Relaxed structures: amorphous SiO2/HfO2 with an oxide layer of 50% Ac and 50% Y

Each slab has the added oxide between SiO2 below and HfO2 above. Learned potentials melted, quenched and relaxed it. DFT then relaxed only its middle, for up to 12 steps.

A slab (Ac4Hf24O108Si24Y4), relaxed in r2SCAN:
164
Lattice="10.5 0 0 0 10.5 0 0 0 30" pbc="T T F"
O 3.835 1.949 5.443
O 5.42 7.312 5.441
O 4.566 9.791 5.525
O 7.179 9.641 5.603
O 4.214 4.76 5.69
O 2.009 0.063 5.876
O 0.617 8.298 5.933
O 9.753 10.49 5.934
O 2.869 7.014 5.98
Si 5.799 8.831 6.008
Si 3.579 0.453 6.086
O 0.619 5.64 6.069
Si 4.319 6.324 6.185
O 7.817 1.751 6.292
Si 3.627 3.347 6.288
Si 8.202 0.136 6.415
Si 0.658 9.84 6.431
O 2.006 3.444 6.466
Si 1.352 7.005 6.529
O 9.778 3.491 6.577
Si 0.667 4.243 6.899
Si 8.435 2.931 7.277
O 5.976 8.555 7.601
O 3.978 0.544 7.664
O 4.425 3.103 7.684
O 7.401 4.099 7.8
O 4.625 6.351 7.788
O 0.725 9.852 8.04
O 8.092 10.269 8.009
O 1.272 7.04 8.162
Si 4.677 1.736 8.523
O 0.771 4.534 8.497
O 8.822 2.155 8.643
Si 5.634 7.336 8.614
O 6.238 1.427 8.847
Si 7.788 0.97 9.058
O 6.863 6.361 9.063
Si 7 4.757 9.246
Si 0.9 5.957 9.315
Si 1.142 9.868 9.591
O 5.514 4.258 9.695
O 4.817 7.872 9.878
O 4.04 1.868 9.988
O 2.158 8.655 9.966
O 10.126 6.547 10.136
O 1.844 0.699 10.163
O 2.028 5.73 10.415
O 10.255 9.854 10.379
O 7.981 4.369 10.513
O 7.883 0.434 10.588
Si 3.574 8.426 10.74
Si 3.217 0.904 10.993
O 8.326 8.299 10.998
O 4.048 9.942 11.122
Si 8.898 9.806 11.2
Si 5.214 4.213 11.271
Si 9.459 7.196 11.466
O 3.785 4.654 11.839
Si 2.683 5.845 11.885
O 3.317 7.36 11.937
O 5.663 2.886 12.022
O 6.164 5.384 11.998
Si 7.738 4.853 12.109
O 8.762 6.067 12.349
O 3.259 1.391 12.481
O 10.42 8.008 12.509
O 8.989 10.134 12.785
Ac 5.929 0.664 12.906
O 1.741 5.466 13.123
O 7.75 4.028 13.475
Si 9.905 9.037 13.731
Y 5.546 4.05 14.105
O 4.791 9.83 14.327
O 0.61 9.789 14.491
Si 2.102 4.803 14.617
O 2.035 3.164 14.711
Ac 2.696 0.707 14.787
O 5.285 2.053 14.78
O 3.689 5.297 14.843
O 8.986 8.409 14.867
O 1.046 5.296 15.715
O 6.151 6.9 15.895
Ac 8.519 5.648 16.041
O 6.06 4.361 16.183
Ac 5.812 9.16 16.356
Hf 4.635 5.837 16.635
Y 0.83 3.252 16.738
Y 10.132 9.512 16.705
O 9.367 3.678 16.762
O 8.299 0.172 16.929
O 4 0.592 16.992
O 1.275 0.801 16.967
Y 5.238 2.477 17.015
O 3.561 3.91 17.235
O 3.881 7.735 17.157
O 9.336 7.546 17.43
Hf 2.68 0.66 18.525
O 6.735 2.18 18.609
O 1.68 9.165 18.64
O 4.569 5.763 18.705
Hf 8.041 0.635 18.833
O 1.644 2.668 18.808
O 7.274 6.146 18.769
O 6.88 9.265 18.814
O 1.995 5.915 18.947
Hf 3.214 7.668 19.062
Hf 8.384 7.755 19.134
Hf 3.227 4.131 19.239
O 9.507 9.633 19.171
O 4.141 2.142 19.294
O 4.053 9.728 19.427
O 9.394 1.605 19.856
O 10.008 4.354 20.085
Hf 5.997 5.842 20.297
Hf 0.408 2.616 20.42
Hf 5.89 2.571 20.425
O 9.92 7.446 20.399
Hf 0.612 9.284 20.358
Hf 0.652 5.851 20.452
O 4.661 7.495 20.482
Hf 5.69 9.256 20.465
O 4.674 4.225 20.626
O 1.591 0.615 20.658
O 6.771 0.623 20.796
O 7.117 4.125 20.898
O 1.928 7.739 20.879
O 7.129 7.69 20.922
O 1.944 4.17 20.955
O 0.674 2.399 22.54
O 5.92 2.415 22.539
O 0.678 5.902 22.541
O 5.923 5.905 22.539
O 0.671 9.408 22.535
O 5.922 9.403 22.532
O 3.199 2.409 22.738
O 8.448 2.409 22.733
O 3.201 5.907 22.735
O 8.453 5.903 22.728
O 3.199 9.408 22.727
O 8.445 9.405 22.738
Hf 2.083 0.657 23.021
Hf 7.336 0.657 23.02
Hf 2.086 4.157 23.026
Hf 7.332 4.158 23.024
Hf 2.086 7.658 23.018
Hf 7.335 7.652 23.02
Hf 4.67 2.409 24.125
Hf 9.92 2.404 24.122
Hf 4.671 5.908 24.124
Hf 9.919 5.903 24.122
Hf 4.669 9.407 24.115
Hf 9.922 9.404 24.12
O 0.713 0.652 24.494
O 3.522 0.656 24.546
O 5.962 0.659 24.487
O 8.773 0.658 24.548
O 0.712 4.153 24.496
O 5.963 4.16 24.498
O 0.713 7.659 24.488
O 3.522 7.661 24.545
O 5.963 7.658 24.491
O 8.773 7.65 24.548
O 3.522 4.16 24.555
O 8.771 4.157 24.55

A slab (Ac4Hf24O108Si24Y4), relaxed in r2SCAN:
164
Lattice="10.5 0 0 0 10.5 0 0 0 30" pbc="T T F"
O 3.696 0.195 5.464
O 1.957 2.213 5.501
O 0.95 10.071 5.55
O 6.264 9.827 5.664
O 7.103 7.134 5.837
O 8.821 9.131 5.847
Si 2.177 0.62 5.924
O 6.562 4.452 5.932
O 9.173 5.46 5.927
O 1.336 4.87 6.018
O 0.394 7.495 6.178
Si 5.102 0.3 6.32
O 3.919 3.954 6.276
Si 7.304 8.705 6.292
Si 10.387 9.056 6.335
O 5.554 1.892 6.44
Si 2.313 3.588 6.368
Si 7.601 5.665 6.374
Si 0.138 5.901 6.528
Si 5.445 3.518 6.734
O 2.238 0.575 7.532
O 4.855 10.169 7.804
O 2.057 3.175 7.915
O 6.982 8.707 7.905
O 10.259 9.547 7.877
O 7.612 5.646 7.996
O 0.058 5.784 8.143
O 5.776 3.847 8.324
Si 1.889 1.726 8.6
O 4.657 7.613 8.709
Si 5.565 8.991 8.67
O 0.335 1.472 8.996
Si 6.919 4.729 9.128
O 2.221 6.785 9.139
Si 10.296 10.442 9.206
Si 0.86 5.997 9.504
O 8.151 3.886 9.819
Si 3.51 7.433 9.829
O 2.829 1.567 9.88
O 1.261 4.555 10.116
O 8.978 0.033 10.17
O 5.805 9.522 10.172
O 0.807 9.63 10.152
O 6.129 5.321 10.355
O 3.189 8.901 10.413
O 0.026 6.789 10.658
O 4.06 6.574 11.071
Si 8.505 3.438 11.327
Si 1.916 9.386 11.25
Si 2.965 1.632 11.492
Si 5.586 6.26 11.541
O 7.935 1.929 11.605
Si 1.079 4.099 11.647
O 6.656 7.504 11.577
Si 8.591 0.412 11.736
O 10.111 3.361 11.731
Si 6.147 9.057 11.684
O 4.455 1.634 11.976
O 2.19 2.992 11.994
O 2.191 0.268 12.084
O 7.356 9.963 12.225
Si 0.394 6.938 12.266
O 1.46 8.249 12.344
O 7.915 4.229 12.582
O 1.097 5.447 12.582
O 4.906 8.936 12.712
O 9.672 0.499 12.92
O 5.607 5.584 12.958
Ac 5.582 3.221 13.257
O 9.74 7.314 13.264
Y 9.274 2.841 14.085
Si 4.517 8.444 14.26
O 0.911 2.26 14.439
Ac 7.69 6.611 14.416
O 3.858 7.007 14.499
O 3.472 3.513 14.614
Ac 1.107 10.138 14.582
O 7.243 2.337 14.848
O 3.473 9.612 14.759
O 9.196 4.749 15.01
O 5.87 8.609 15.164
Si 2.215 2.742 15.287
O 6.058 5.011 15.693
Y 3.711 5.449 15.929
O 2.607 1.382 16.123
Ac 4.905 0.094 16.488
Hf 7.012 3.495 16.473
O 1.762 3.797 16.456
O 1.836 6.5 16.566
O 8.889 7.045 16.622
Y 10.478 5.232 16.699
O 0.971 9.26 16.846
O 5.359 2.499 17
O 8.993 3.094 16.985
Hf 1.812 7.96 17.901
O 3.772 8.814 18.147
Y 1.895 2.262 18.204
O 4.067 6.155 18.31
O 6.899 8.957 18.323
Hf 8.586 7.63 18.453
O 3.832 0.962 18.604
O 7.167 1.213 18.648
O 10.485 1.19 18.589
O 7.033 3.708 18.597
O 7.002 6.399 18.605
O 0.083 6.809 18.631
O 0.353 3.952 18.782
Hf 8.934 2.532 18.915
Hf 5.361 7.694 18.894
Hf 5.298 2.499 19.087
O 3.432 3.519 19.065
O 9.032 9.252 19.706
O 1.709 9.142 19.77
Hf 7.15 10.306 20.027
Hf 3.739 5.178 20.075
Hf 0.023 5.378 20.122
Hf 3.503 10.201 20.088
Hf 0.141 10.439 20.128
Hf 7.13 5.068 20.15
O 8.868 3.994 20.339
O 5.298 9.163 20.299
O 5.423 3.984 20.491
O 1.926 6.053 20.543
O 8.79 6.522 20.502
O 1.907 1.116 20.565
O 5.429 1.158 20.619
O 8.86 1.15 20.626
O 5.342 6.507 20.591
O 0.124 5.24 22.238
O 3.627 5.241 22.239
O 7.128 5.241 22.236
O 0.122 10.49 22.24
O 3.619 10.491 22.239
O 7.124 10.491 22.239
O 0.127 2.518 22.437
O 3.627 2.518 22.439
O 7.129 2.519 22.436
O 0.127 7.768 22.434
O 3.626 7.77 22.433
O 7.125 7.769 22.431
Hf 1.876 1.407 22.725
Hf 5.379 1.408 22.724
Hf 8.877 1.406 22.725
Hf 1.877 6.657 22.721
Hf 5.376 6.657 22.719
Hf 8.876 6.656 22.718
Hf 0.127 3.992 23.825
Hf 3.628 3.992 23.826
Hf 7.129 3.996 23.824
Hf 0.124 9.243 23.824
Hf 3.625 9.244 23.824
Hf 7.125 9.241 23.823
O 1.873 0.038 24.198
O 5.373 0.039 24.195
O 8.874 0.039 24.2
O 5.38 2.849 24.25
O 1.877 5.288 24.194
O 5.379 5.289 24.193
O 8.876 5.292 24.197
O 1.875 8.097 24.246
O 5.376 8.097 24.247
O 8.873 8.098 24.243
O 1.876 2.846 24.253
O 8.877 2.849 24.25

A slab (Ac4Hf24O108Si24Y4), relaxed in r2SCAN:
164
Lattice="10.5 0 0 0 10.5 0 0 0 30" pbc="T T F"
O 6.327 1.685 5.434
O 8.274 3.358 5.353
O 5.627 4.313 5.668
O 10.084 5.055 5.762
O 4.597 10.316 5.794
O 1.891 0.118 5.893
Si 6.782 3.162 5.925
O 0.167 2.249 6.067
Si 9.652 3.538 6.209
O 1.067 7.062 6.215
O 9.02 7.674 6.234
O 9.786 10.264 6.194
O 7.184 9.766 6.297
Si 5.993 0.391 6.362
O 3.271 8.268 6.434
O 3.303 5.57 6.51
Si 3.222 9.884 6.515
Si 0.534 0.724 6.597
Si 10.114 6.482 6.573
Si 8.67 9.215 6.725
Si 4.653 4.762 6.934
Si 2.508 6.942 6.927
O 6.888 3.154 7.553
O 4.352 3.371 7.771
O 9.363 3.619 7.792
O 5.704 0.952 7.886
O 5.41 5.811 7.9
O 3.261 10.345 8.067
O 0.81 0.624 8.226
O 9.987 6.098 8.165
O 8.748 9.251 8.347
Si 5.638 2.513 8.359
O 2.224 7.022 8.519
Si 9.175 4.836 8.831
O 6.569 7.898 8.844
Si 2.168 0.381 9.116
O 7.698 5.417 9.095
Si 6.348 6.304 9.1
Si 7.769 8.779 9.567
Si 1.602 7.835 9.8
O 5.407 2.556 9.939
O 1.838 9.443 9.946
O 2.755 1.558 9.979
O 9.847 4.314 10.184
O 7.079 10.128 10.179
O 5.776 6.302 10.635
Si 4.2 1.831 10.734
O 8.52 7.947 10.691
O 0.894 7.182 10.99
O 4.697 0.369 11.191
Si 6.193 10.239 11.528
O 8.295 2.848 11.725
Si 9.738 3.662 11.694
O 3.621 2.709 11.917
O 5.805 8.735 11.99
Si 5.859 7.092 12.084
O 0.442 2.721 12.189
Y 9.329 7.057 12.477
O 6.919 0.736 12.568
O 9.665 4.934 12.706
O 4.453 6.663 12.791
Si 7.341 2.314 12.942
O 5.922 3.126 12.93
Ac 1.862 0.866 13.026
O 7.135 6.772 13.024
Si 4.401 2.924 13.373
O 10.04 8.87 13.731
O 3.635 4.255 13.839
Si 3.864 5.849 14.069
O 3.994 1.639 14.193
O 10.387 0.966 14.298
O 7.985 2.599 14.355
O 2.41 6.378 14.524
Si 9.573 10.112 14.751
Ac 10.003 3.557 14.962
O 2.317 10.065 14.998
Y 1.307 8.153 15.191
O 8.029 10.266 15.21
O 4.912 5.856 15.291
O 9.148 6.14 15.348
Y 6.962 6.667 15.415
O 10.231 9.737 16.218
Ac 4.74 10.188 16.314
O 6.132 8.24 16.536
O 2.13 2.828 16.837
Y 1.413 0.747 16.886
O 2.846 8.018 16.851
O 9.803 1.76 17.033
Ac 3.091 5.179 17.055
O 0.448 7.421 17.07
Hf 8.391 0.274 17.225
O 10.205 4.363 17.219
O 6.634 1.23 17.363
Hf 9.464 6.138 17.468
O 7.505 6.322 17.526
O 3.434 0.842 17.858
Si 1.726 7.915 18.016
O 4.788 6.154 18.523
O 8.008 9.221 18.522
Hf 6.226 7.595 18.566
O 1.393 9.368 18.599
O 4.955 9.164 18.677
Hf 10.136 2.957 18.771
O 4.782 3.402 18.799
O 8.153 3.762 18.804
O 1.891 6.619 18.913
O 1.538 4.001 18.976
Hf 2.927 2.404 19.066
Hf 6.631 2.415 19.069
O 8.635 1.249 19.248
O 0.983 1.422 19.219
O 9.671 6.098 19.529
O 6.659 6.239 20.244
O 6.293 0.899 20.278
Hf 4.88 5.083 20.333
Hf 8.261 5.014 20.438
Hf 4.712 10.064 20.409
Hf 8.148 10.094 20.358
Hf 1.451 10.242 20.423
O 3.204 0.982 20.486
Hf 1.655 5.296 20.499
O 6.544 3.676 20.849
O 9.996 3.697 20.801
O 10.047 9.424 20.823
O 3.097 3.694 20.85
O 3.329 6.167 20.89
O 6.527 8.899 20.853
O 2.985 8.99 20.892
O 1.311 4.876 22.521
O 4.812 4.88 22.523
O 8.304 4.88 22.523
O 1.311 10.125 22.516
O 4.812 10.128 22.518
O 8.303 10.129 22.518
O 1.314 2.35 22.712
O 4.816 2.352 22.718
O 8.314 2.353 22.715
O 1.313 7.599 22.714
O 4.814 7.601 22.718
O 8.312 7.602 22.716
Hf 3.064 3.465 23.003
Hf 6.564 3.47 23.006
Hf 10.064 3.465 23.004
Hf 3.065 8.714 23.001
Hf 6.563 8.719 23.004
Hf 10.064 8.713 23
Hf 1.314 0.877 24.099
Hf 4.815 0.879 24.103
Hf 8.313 0.88 24.102
Hf 1.314 6.128 24.104
Hf 4.815 6.129 24.108
Hf 8.312 6.13 24.107
O 3.063 2.024 24.529
O 6.565 2.027 24.53
O 10.065 2.025 24.529
O 3.064 4.834 24.477
O 6.561 4.836 24.485
O 10.062 4.834 24.475
O 3.063 7.276 24.531
O 6.565 7.278 24.532
O 10.064 7.276 24.529
O 3.063 10.083 24.472
O 6.562 10.085 24.479
O 10.061 10.084 24.469

A slab (Ac4Hf24O108Si24Y4), relaxed in r2SCAN:
164
Lattice="10.5 0 0 0 10.5 0 0 0 30" pbc="T T F"
O 10.432 10.447 5.193
O 2.629 0.649 5.294
O 0.204 5.222 5.291
O 7.85 9.579 5.316
O 2.8 4.302 5.41
O 0.784 2.546 5.471
O 5.471 4.987 5.522
O 8.093 5.905 5.482
O 9.876 7.841 5.644
O 6.049 7.687 5.675
O 5.212 10.276 5.69
Si 1.084 0.961 5.774
Si 1.238 4.073 5.872
Si 9.383 9.387 5.886
O 4.524 2.376 6.006
Si 6.55 6.152 5.989
Si 9.622 6.257 5.991
Si 4.257 4.004 6.106
Si 6.425 9.243 6.074
Si 4.026 0.804 6.162
O 1.032 0.646 7.362
O 1.184 4.244 7.484
O 9.28 9.691 7.491
O 6.723 6.075 7.583
O 9.85 6.064 7.61
O 3.598 0.367 7.696
O 4.113 4.438 7.663
O 6.734 9.429 7.676
Si 8.024 10.09 8.439
Si 2.177 0.593 8.484
O 7.815 1.216 8.53
Si 0.467 5.274 8.504
O 7.838 3.986 8.633
O 5.628 2.714 8.809
Si 7.244 5.5 9.031
Si 7.226 2.571 9.15
Si 4.76 4.037 9.058
O 2.196 1.967 9.317
O 1.367 6.374 9.278
O 1.912 9.829 9.452
O 10.465 4.278 9.675
O 5.717 5.162 9.729
O 8.128 9.549 9.917
O 7.937 6.224 10.244
O 3.733 3.851 10.297
Si 2.796 2.581 10.675
O 7.345 2.621 10.791
Si 1.178 6.892 10.803
O 0.218 8.272 10.921
Si 1.629 9.19 10.893
O 2.51 7.801 11.129
Si 0.331 4.143 11.236
O 3.667 1.461 11.442
O 1.617 3.215 11.556
O 0.69 5.676 11.751
O 9.618 3.416 11.942
Si 8.391 2.346 12.018
O 1.701 10.349 11.989
Ac 8.332 8.954 12.096
O 8.71 0.845 12.311
Ac 5.859 5.124 12.34
Si 3.094 0.445 12.598
O 6.329 7.388 12.826
O 4.097 9.773 12.953
O 7.615 3.14 13.269
O 4.467 3.634 13.671
O 2.758 1.429 13.843
O 3.629 6.815 13.912
Hf 4.976 8.272 13.997
O 1.051 8.56 13.98
O 6.52 9.965 14.257
Si 3.726 2.536 14.525
O 9.108 8.954 14.746
Si 8.176 3.172 14.813
Si 0.142 9.325 15.124
O 4.884 1.513 15.237
Hf 2.116 7.383 15.16
Si 6.31 0.676 15.279
O 0.35 0.39 15.351
O 9.672 3.165 15.384
O 7.55 4.526 15.436
O 7.435 1.842 15.471
O 1.127 5.627 15.553
O 5.96 7.49 15.717
O 3.717 8.697 15.755
O 2.934 3.017 15.867
Y 7.575 8.73 16.263
O 0.78 8.562 16.457
Y 9.517 5.216 16.616
O 6.179 10.469 16.731
O 4.513 5.247 16.774
Y 3.82 0.126 16.94
Y 0.281 1.781 16.898
Hf 2.455 4.732 16.859
Ac 5.978 3.522 17.164
O 2.634 6.785 17.225
O 8.801 7.213 17.15
Hf 4.662 7.22 17.268
O 0.634 3.986 17.667
O 2.02 0.815 18.016
O 7.92 4.755 18.235
O 4.656 1.58 18.429
O 6.601 8.091 18.427
O 3.932 8.891 18.366
O 9.452 1.02 18.459
O 2.858 4.25 18.811
Ac 1.338 8.211 18.919
O 10.23 6.221 19.13
Hf 8.465 7.277 19.111
O 4.687 6.628 19.45
O 5.821 3.798 19.608
Hf 0.784 4.511 19.713
O 9.326 8.992 19.657
Hf 2.695 1.17 19.873
Hf 5.283 8.687 19.884
O 9.616 3.548 20.014
Hf 7.831 4.19 20.144
Hf 9.028 0.5 20.201
Hf 5.58 1.684 20.239
Hf 4.04 4.871 20.311
O 2.07 6.078 20.441
O 4.36 10.45 20.375
O 7.591 2.075 20.497
O 1.463 2.654 20.528
O 1.621 10.078 20.518
O 6.969 10.085 20.465
O 7.64 6.22 20.691
O 3.945 2.718 20.845
O 5.495 8.158 21.885
O 10.428 0.901 22.028
O 5.388 4.991 22.026
O 0.353 4.67 22.109
O 0.314 8.039 22.206
O 2.774 8.131 22.208
O 5.586 1.165 22.265
O 2.852 4.669 22.267
O 2.792 1.013 22.353
Hf 1.952 2.877 22.495
Hf 1.745 6.332 22.514
Hf 6.778 9.826 22.501
O 8.047 4.37 22.557
Hf 1.663 9.828 22.578
Hf 6.988 6.196 22.684
O 8.023 8.222 22.728
O 8.097 0.737 23.153
Hf 6.899 2.675 23.643
Hf 4.262 8.104 23.622
Hf 9.626 4.555 23.741
Hf 4.381 4.805 23.776
Hf 9.684 7.897 23.779
Hf 4.313 0.918 23.875
Hf 9.858 1.218 23.874
O 3.538 2.882 23.945
O 0.622 2.881 24.021
O 0.431 6.307 24.083
O 3.118 6.422 24.112
O 5.61 6.634 24.058
O 5.557 9.641 24.071
O 8.491 6.247 24.202
O 0.03 9.792 24.227
O 3.007 9.764 24.184
O 8.709 2.827 24.583
O 6.07 4.16 24.563
O 5.839 1.608 24.883

A slab (Ac4Hf24O108Si24Y4), relaxed in r2SCAN:
164
Lattice="10.5 0 0 0 10.5 0 0 0 30" pbc="T T F"
O 8.019 7.15 5.427
O 6.321 9.27 5.532
O 5.318 6.712 5.678
O 4.869 4.063 5.819
O 8.17 0.663 5.882
Si 6.573 7.713 6.005
O 5.598 1.404 6.054
O 0.346 6.641 6.074
O 3.066 2.214 6.232
Si 6.651 0.181 6.319
O 2.818 5.676 6.325
Si 4.449 5.534 6.419
O 0.367 1.914 6.47
Si 9.285 6.987 6.465
Si 4.62 2.615 6.552
Si 9.27 1.555 6.747
O 8.524 3.012 6.651
O 1.88 10.378 6.797
Si 1.857 1.486 7.029
Si 1.638 6.504 7.076
O 9.398 8.479 7.118
O 8.886 5.684 7.348
O 2.342 7.92 7.396
O 6.735 7.722 7.625
Si 8.494 4.187 7.764
O 6.513 10.289 7.917
O 4.791 5.529 8.015
Si 1.972 9.331 8.031
O 9.37 0.597 8.07
O 4.869 2.918 8.153
Si 9.541 9.507 8.374
O 7.057 4.287 8.464
O 1.124 5.967 8.542
O 2.27 1.735 8.617
Si 6.81 8.898 8.735
O 9.59 3.572 8.792
Si 5.484 4.293 8.809
O 0.569 9.319 8.867
O 3.149 9.835 9.023
O 8.326 9.063 9.372
Si 2.914 0.788 9.765
O 5.789 8.647 9.92
Si 1.097 6.052 10.136
O 4.255 1.419 10.4
Si 9.876 3.664 10.423
O 5.191 4.054 10.374
O 2.591 6.544 10.586
O 0.72 4.547 10.66
O 0.032 7.118 10.654
O 1.849 0.581 10.977
O 10.099 2.138 11.016
Si 4.654 2.787 11.272
O 8.638 4.311 11.274
Si 5.664 8.766 11.517
Si 0.581 1.091 11.847
O 4.041 8.601 11.845
O 3.21 3.245 11.884
Si 3.144 7.192 11.947
O 6.42 7.513 12.202
O 6.179 10.095 12.209
O 5.655 2.29 12.404
O 10.168 10.352 12.352
Y 10.293 7.943 12.494
O 4.202 6.117 12.562
Si 8.331 4.899 12.82
O 6.697 5.133 13.022
O 1.936 7.572 12.955
Ac 7.959 1.357 13.131
O 1.197 1.974 13.094
O 9.118 6.268 13.129
Si 5.711 6.389 13.142
Si 2.483 3.01 13.307
Y 4.489 0.368 13.541
O 8.634 3.632 13.787
O 2.065 4.397 13.979
O 3.452 2.178 14.316
O 5.344 6.988 14.62
O 6.107 0.828 14.804
O 3.024 9.824 14.873
Y 3.026 7.676 15.095
O 9.173 1.027 15.312
Si 2.142 4.738 15.628
O 1.551 6.242 15.734
Y 5.291 2.833 15.937
O 3.779 4.79 16.007
O 6.66 4.617 16.108
Ac 1.724 1.054 16.164
O 1.235 3.538 16.276
Ac 8.979 3.529 16.311
Hf 5.549 6.163 16.544
Ac 7.582 10.231 16.624
O 3.714 1.918 17.01
O 7.077 2.04 16.995
O 3.964 7.48 17.032
O 6.913 7.557 17.056
O 8.572 0.539 18.637
O 9.096 8.451 18.639
O 2.083 0.751 18.66
O 8.728 3.296 18.665
O 5.448 6.045 18.686
O 1.801 8.462 18.728
O 5.51 0.559 18.78
O 5.462 3.224 18.752
O 1.812 5.876 18.822
O 9.077 5.9 18.754
Hf 3.431 7.151 18.941
Hf 3.848 1.817 18.986
Hf 7.466 7.138 18.954
Hf 7.202 2.081 19.105
Hf 0.194 7.268 19.22
O 3.944 8.685 20.085
O 7.061 8.726 20.11
O 3.443 3.439 20.151
Hf 1.808 10.009 20.236
Hf 8.998 4.473 20.297
Hf 5.434 4.633 20.269
Hf 8.995 9.951 20.255
O 0.244 3.5 20.366
Hf 1.823 4.586 20.405
Hf 5.473 9.902 20.41
O 7.149 3.482 20.644
O 0.166 8.681 20.62
O 0.156 0.633 20.744
O 3.712 5.968 20.729
O 7.151 5.991 20.683
O 3.678 0.678 20.773
O 7.21 0.733 20.813
O 0.143 6.021 20.83
O 1.921 4.828 22.436
O 5.416 4.829 22.439
O 8.926 4.832 22.439
O 1.916 10.079 22.431
O 5.426 10.08 22.432
O 8.921 10.081 22.432
O 1.925 2.107 22.62
O 5.419 2.108 22.625
O 8.922 2.107 22.625
O 1.922 7.353 22.629
O 5.421 7.355 22.627
O 8.919 7.356 22.627
Hf 0.173 0.988 22.912
Hf 3.671 0.99 22.91
Hf 7.171 0.99 22.913
Hf 0.17 6.237 22.922
Hf 3.671 6.236 22.922
Hf 7.17 6.24 22.919
Hf 1.923 3.572 24.018
Hf 5.42 3.572 24.02
Hf 8.924 3.572 24.018
Hf 1.921 8.823 24.016
Hf 5.422 8.824 24.016
Hf 8.921 8.827 24.017
O 0.174 2.423 24.438
O 3.671 2.42 24.445
O 7.171 2.426 24.441
O 0.175 4.865 24.396
O 3.667 4.863 24.395
O 7.171 4.866 24.39
O 0.169 7.675 24.444
O 3.673 7.673 24.448
O 7.169 7.676 24.445
O 0.17 10.117 24.387
O 3.668 10.114 24.378
O 7.173 10.119 24.388

A slab (Ac4Hf24O108Si24Y4), relaxed in r2SCAN:
164
Lattice="10.5 0 0 0 10.5 0 0 0 30" pbc="T T F"
O 5.676 0.878 5.335
O 5.989 3.707 5.468
O 4.788 8.552 5.551
O 7.83 5.786 5.743
O 5.156 6.067 6.098
Si 5.959 2.256 6.218
Si 6.423 5.077 6.244
O -0.001 6.681 6.19
O 2.629 6.923 6.23
Si 5.198 10.013 6.155
Si 4.192 7.309 6.457
O 2.158 2.069 6.612
O 1.403 4.589 6.607
Si 8.938 6.659 6.598
O 8.448 8.192 6.591
O 8.978 0.225 6.826
O 7.445 2.252 6.841
O 3.774 10.405 6.824
Si 1.363 6.176 6.93
O 10.113 2.678 7.133
O 6.44 9.789 7.176
O 4.737 2.256 7.318
Si 1.163 3.161 7.294
Si 3.377 1.341 7.408
Si 8.837 1.728 7.438
Si 8.029 9.513 7.384
O 6.666 4.734 7.838
O 8.926 6.031 8.108
O 4.245 7.67 8.055
O 1.363 6.406 8.558
O 6.693 7.176 8.679
O 1.645 3.34 8.849
Si 7.486 5.762 8.792
O 2.813 1.052 8.905
O 8.643 1.626 9.046
O 8.263 9.516 8.994
Si 5.213 7.354 9.296
O 0.393 0.78 9.471
Si 9.283 0.268 9.719
Si 1.634 1.836 9.654
Si 0.648 6.027 9.996
O 4.559 6.021 9.999
O 10.17 4.717 10.234
O 7.586 5.128 10.241
O 5.43 8.576 10.384
O 10.295 7.292 10.656
O 1.95 5.727 10.892
Si 8.809 4.575 11.149
O 2.089 2.125 11.17
Si 3.516 5.655 11.199
O 9.296 10.499 11.274
O 7.773 8.028 11.415
Si 6.483 9.016 11.587
O 8.415 3.203 11.845
O 3.784 4.166 11.836
Si 9.168 7.364 11.873
O 6.675 0.026 12.093
Si 2.997 2.794 12.34
O 8.991 5.758 12.297
O 3.732 6.845 12.277
Y 8.732 1.325 12.845
O 6.08 5.816 12.92
O 4.155 1.864 12.966
O 5.656 8.504 12.967
Si 5.078 6.991 13.158
O 9.693 7.997 13.244
O 0.496 0.89 13.516
O 1.911 3.219 13.486
Y 0.938 9.165 13.623
Ac 5.973 3.752 14.045
Y 5.044 0.114 14.059
Si 0.775 2.308 14.278
O 9.85 3.051 14.267
O 1.756 7.198 14.328
O 7.124 1.443 14.509
O 4.534 7.055 14.701
O 3.166 9.317 14.715
Ac 9.743 5.487 14.849
Si 3.054 7.696 15.104
O 7.397 5.049 15.469
O 0.553 9.538 15.63
O 4.078 1.144 15.808
O 1.432 2.153 15.771
O 4.395 4.288 15.851
Si 7.365 0.747 15.994
O 6.107 10.207 16.068
O 8.769 0.056 16.166
O 1.279 4.972 16.289
Y 2.163 0.169 16.53
Hf 2.745 3.63 16.66
O 10.236 7.016 16.67
O 3.103 7.359 16.691
Ac 5.824 6.222 16.845
Hf 9.71 8.92 17.026
O 6.975 1.852 17.187
O 7.838 7.897 17.296
Hf 4.991 0.819 17.599
Hf 1.431 6.553 17.587
O 3.182 2.157 17.938
O 1.183 8.776 18.096
O 3.442 10.187 18.304
O 2.662 4.813 18.446
O 9.132 3.959 18.711
O 6.197 4.49 18.669
O 6.157 9.871 18.746
Hf 7.47 2.952 18.929
O 9.21 9.481 18.893
Hf 7.448 8.287 19.185
O 5.758 7.106 19.275
O 5.383 1.849 19.45
O 0.543 6.225 19.433
O 0.584 1.319 19.617
Hf 2.436 9.084 19.705
O 2.954 7.25 19.779
O 7.969 1.413 20.135
O 8.096 6.563 20.146
Hf 9.551 5.14 20.233
Ac 2.734 2.006 20.253
Hf 2.422 5.462 20.336
Hf 9.692 0.227 20.363
Hf 6.137 5.513 20.369
Hf 6.103 0.299 20.487
O 7.663 4.133 20.883
O 0.881 4.179 20.935
O 4.222 4.522 20.869
O 0.831 9.472 20.917
O 4.194 9.901 20.864
O 7.675 9.465 20.953
O 2.523 0.329 22.552
O 6.023 0.333 22.552
O 9.516 0.334 22.553
O 2.525 5.579 22.551
O 6.022 5.582 22.551
O 9.516 5.583 22.552
O 2.528 3.053 22.743
O 6.028 3.056 22.749
O 9.528 3.057 22.749
O 2.529 8.304 22.744
O 6.029 8.306 22.749
O 9.527 8.308 22.749
Hf 0.778 4.17 23.035
Hf 4.278 4.171 23.035
Hf 7.777 4.173 23.038
Hf 0.778 9.42 23.036
Hf 4.279 9.42 23.037
Hf 7.777 9.423 23.04
Hf 2.528 1.584 24.135
Hf 6.028 1.585 24.138
Hf 9.527 1.587 24.138
Hf 2.528 6.833 24.134
Hf 6.028 6.833 24.137
Hf 9.527 6.836 24.137
O 0.775 0.291 24.505
O 4.278 0.29 24.508
O 7.773 0.294 24.513
O 0.775 5.541 24.503
O 4.278 5.54 24.507
O 7.773 5.543 24.51
O 0.78 2.732 24.562
O 4.276 2.732 24.562
O 7.779 2.735 24.564
O 0.78 7.981 24.561
O 4.277 7.981 24.563
O 7.779 7.984 24.564
